Relaxed crystal structures

LuOCl (P63mc), relaxed in r2SCAN+rVV10:
{"group": "P6_3mc", "cell": {"a": 3.685, "c": 18.462}, "sites": [["Lu", "2a", 0, 0, 0.1742], ["Lu", "2b", "1/3", "2/3", 0.8258], ["O", "2a", 0, 0, 0.2951], ["O", "2b", "1/3", "2/3", 0.7049], ["Cl", "2b", "1/3", "2/3", 0.0814], ["Cl", "2b", "1/3", "2/3", 0.4186]]}

LuOCl (P-3m1), relaxed in r2SCAN+rVV10:
{"group": "P-3m1", "cell": {"a": 3.685, "c": 18.465}, "sites": [["Lu", "2c", 0, 0, 0.1739], ["Lu", "2d", "1/3", "2/3", 0.6745], ["O", "2c", 0, 0, 0.2948], ["O", "2d", "1/3", "2/3", 0.7954], ["Cl", "2d", "1/3", "2/3", 0.0811], ["Cl", "2d", "1/3", "2/3", 0.4183]]}
